Relaxed crystal structures

Mn2FeGaO6 (R3), relaxed in r2SCAN+U:
{"group": "R3", "cell": {"a": 5.035, "c": 13.722}, "sites": [["Fe", "3a", 0, 0, 0.356], ["Mn", "3a", 0, 0, 0.6303], ["Ga", "3a", 0, 0, 0.1481], ["Mn", "3a", 0, 0, 0.8434], ["O", "9b", 0.3226, 0.0476, 0.2468], ["O", "9b", 0.6951, 1.0036, 0.7553]]}

Mn2FeReO6 (P1), relaxed in r2SCAN+U:
{"group": "P1", "cell": {"a": 5.204, "b": 5.236, "c": 5.567, "alpha": 91.52, "beta": 116.88, "gamma": 119.25}, "sites": [["Mn", "1a", 0, 0, 0], ["Mn", "1a", 0.424, 0.708, 0.1576], ["Fe", "1a", 0.0036, 0.5169, 0.511], ["Re", "1a", 0.4103, 0.2011, 0.6268], ["O", "1a", 0.2372, 0.4149, 0.3659], ["O", "1a", 0.2528, 0.3153, 0.8374], ["O", "1a", 0.5145, 0.1115, 0.3515], ["O", "1a", 0.5271, 0.9717, 0.8387], ["O", "1a", 0.8746, 0.5766, 0.8124], ["O", "1a", 0.9314, 0.8384, 0.3486]]}

Mn2FeMoO6 (P1), relaxed in r2SCAN+U:
{"group": "P1", "cell": {"a": 5.66, "b": 5.568, "c": 5.61, "alpha": 55.54, "beta": 54.58, "gamma": 55.99}, "sites": [["Mn", "1a", 0.36, 0.36, 0.36], ["Mn", "1a", 0.65, 0.6374, 0.6344], ["Fe", "1a", 0.1429, 0.1573, 0.1334], ["Mo", "1a", 0.8557, 0.8448, 0.8484], ["O", "1a", 0.5847, 0.942, 0.206], ["O", "1a", 0.2316, 0.5669, 0.9357], ["O", "1a", 0.9735, 0.2209, 0.5464], ["O", "1a", 0.4536, 0.0541, 0.7606], ["O", "1a", 0.774, 0.4445, 0.0397], ["O", "1a", 0.0438, 0.772, 0.4465]]}

Mn2FeMoO6 (P1), relaxed in r2SCAN+U:
{"group": "P1", "cell": {"a": 5.567, "b": 5.559, "c": 5.568, "alpha": 56.52, "beta": 55.79, "gamma": 56.83}, "sites": [["Mn", "1a", 0.349, 0.349, 0.349], ["Mn", "1a", 0.1322, 0.1386, 0.1188], ["Fe", "1a", 0.6425, 0.6245, 0.64], ["Mo", "1a", 0.8449, 0.8432, 0.8351], ["O", "1a", 0.6089, 0.9042, 0.2115], ["O", "1a", 0.2414, 0.5663, 0.9017], ["O", "1a", 0.9348, 0.2319, 0.5581], ["O", "1a", 0.471, 0.0233, 0.7313], ["O", "1a", 0.7458, 0.4564, 0.0162], ["O", "1a", 0.0365, 0.7442, 0.4545]]}

Mn2FeSbO6 (R3), relaxed in r2SCAN+U:
{"group": "R3", "cell": {"a": 5.298, "c": 14.007}, "sites": [["Mn", "3a", 0, 0, 0], ["Mn", "3a", 0, 0, 0.2183], ["Fe", "3a", 0, 0, 0.5016], ["Sb", "3a", 0, 0, 0.7073], ["O", "9b", 0.0028, 0.7192, 0.6101], ["O", "9b", 0.01, 0.3345, 0.7746]]}

Mn2FeVO6 (R3), relaxed in r2SCAN+U:
{"group": "R3", "cell": {"a": 5.107, "c": 13.961}, "sites": [["Mn", "3a", 0, 0, 0.36], ["Mn", "3a", 0, 0, 0.6431], ["Fe", "3a", 0, 0, 0.1423], ["V", "3a", 0, 0, 0.8535], ["O", "9b", 0.3349, 0.0394, 0.2447], ["O", "9b", 0.7011, 0.9908, 0.7546]]}

Mn2FeMoO6 (P1), relaxed in r2SCAN+U:
{"group": "P1", "cell": {"a": 5.168, "b": 5.271, "c": 7.603, "alpha": 47.54, "beta": 47.09, "gamma": 59.86}, "sites": [["Mn", "1a", 0.36, 0.36, 0.18], ["Mn", "1a", 0.7925, 0.7956, 0.0218], ["Fe", "1a", 0.3727, 0.3518, 0.6683], ["Mo", "1a", 0.7731, 0.7798, 0.5528], ["O", "1a", 0.267, 0.5956, 0.361], ["O", "1a", 0.2911, 0.8894, 0.8435], ["O", "1a", 0.5803, 0.2898, 0.8335], ["O", "1a", 0.5993, 0.8663, 0.3691], ["O", "1a", 0.8711, 0.2429, 0.3677], ["O", "1a", 0.8884, 0.5659, 0.8396]]}

Mn2FeAsO6 (R3), relaxed in r2SCAN+U:
{"group": "R3", "cell": {"a": 5.113, "c": 14.056}, "sites": [["Mn", "3a", 0, 0, 0.36], ["Mn", "3a", 0, 0, 0.6312], ["Fe", "3a", 0, 0, 0.148], ["As", "3a", 0, 0, 0.8412], ["O", "9b", 0.3422, 0.051, 0.2414], ["O", "9b", 0.7082, 0.9901, 0.7569]]}

Mn2FeAsO6 (R3), relaxed in PBE0:
{"group": "R3", "cell": {"a": 5.094, "c": 14.063}, "sites": [["Mn", "3a", 0, 0, 0.36], ["Mn", "3a", 0, 0, 0.63], ["Fe", "3a", 0, 0, 0.1478], ["As", "3a", 0, 0, 0.8401], ["O", "9b", 0.3428, 0.0516, 0.2401], ["O", "9b", 0.7078, 0.9889, 0.7568]]}

Mn2FeAsO6 (P-1), relaxed in r2SCAN+U:
{"group": "P-1", "cell": {"a": 6.559, "b": 6.561, "c": 5.812, "alpha": 90.55, "beta": 98.09, "gamma": 75.51}, "sites": [["As", "2i", 0.1917, 0.9512, 0.7998], ["Fe", "2i", 0.1291, 0.4647, 0.8029], ["Mn", "2i", 0.6976, 0.8203, 0.6687], ["Mn", "2i", 0.6668, 0.3414, 0.6754], ["O", "2i", 0.326, 0.9152, 0.0707], ["O", "2i", 0.2168, 0.4456, 0.1197], ["O", "2i", 0.355, 0.9088, 0.5896], ["O", "2i", 0.3316, 0.418, 0.5965], ["O", "2i", 0.0339, 0.1972, 0.7475], ["O", "2i", 0.0363, 0.7804, 0.7493]]}

Mn2FeAsO6 (P-1), relaxed in r2SCAN+U:
{"group": "P-1", "cell": {"a": 6.568, "b": 6.5, "c": 6.033, "alpha": 86.66, "beta": 102.3, "gamma": 74.62}, "sites": [["As", "2i", 0.1769, 0.9607, 0.7949], ["Mn", "2i", 0.1676, 0.4605, 0.7807], ["Mn", "2i", 0.6872, 0.8315, 0.6899], ["Fe", "2i", 0.6681, 0.3628, 0.7001], ["O", "2i", 0.3176, 0.908, 0.0739], ["O", "2i", 0.2895, 0.4377, 0.1067], ["O", "2i", 0.3402, 0.9334, 0.608], ["O", "2i", 0.3591, 0.4126, 0.5644], ["O", "2i", 0.0111, 0.2179, 0.7465], ["O", "2i", 0.0243, 0.7894, 0.742]]}
